Relaxed structures: Y2Sc2Si3

One point defect at a time was put into Y2Sc2Si3: Y vacancy (3-fold site); Si interstitial. The perfect cell has 28 atoms. Its lattice was held, and the atoms relaxed.

A neutral Y vacancy (3-fold site) in Y2Sc2Si3 (P-6m2), 28-atom cell, relaxed in PBEsol:
{"group": "P-6m2", "cell": {"a": 9.428, "c": 8.941}, "sites": [["Sc", "2i", "2/3", "1/3", 0.217], ["Sc", "6n", 0.1631, 0.3261, 0.2186], ["Si", "1f", "2/3", "1/3", 0.5], ["Si", "2g", 0, 0, 0.1388], ["Si", "3k", 0.1483, 0.2967, 0.5], ["Si", "6n", 0.0003, 0.5001, 0.1396], ["Y", "1c", "1/3", "2/3", 0], ["Y", "3j", 0.3321, 0.166, 0], ["Y", "3k", 0.0165, 0.5083, 0.5]]}

A neutral Si interstitial in Y2Sc2Si3 (P-6m2), 28-atom cell, relaxed in PBEsol:
29
Lattice="0 0 8.9409 4.7138 -8.1645 0 4.7138 8.1645 0" pbc="T T T"
Y 2.405 -3.944 0.089
Y 4.795 0.155 0.062
Y 2.471 4.22 0.089
Si 4.795 -5.131 1.208
Si 2.419 -1.238 1.246
Si 7.171 -1.238 1.246
Si 4.795 2.815 1.488
Sc 2.28 1.484 1.899
Sc 7.31 1.484 1.899
Sc 4.795 -2.402 2.039
Sc 4.795 5.562 2.175
Si 4.795 -7.994 3.248
Y 4.795 1.321 4.209
Si 1.963 1.213 4.43
Si 7.627 1.213 4.43
Y 4.795 -4.853 4.509
Si 4.795 -1.962 4.566
Si 4.795 4.421 4.634
Y 2.047 -1.596 4.678
Y 7.543 -1.596 4.678
Sc 2.434 1.56 6.951
Sc 7.156 1.56 6.951
Sc 4.795 -2.471 7.112
Sc 4.795 5.337 7.098
Si 4.795 -5.275 7.605
Si 2.396 -1.193 7.679
Si 7.194 -1.193 7.679
Si 4.795 2.763 7.866
Y 4.795 -7.991 8.936
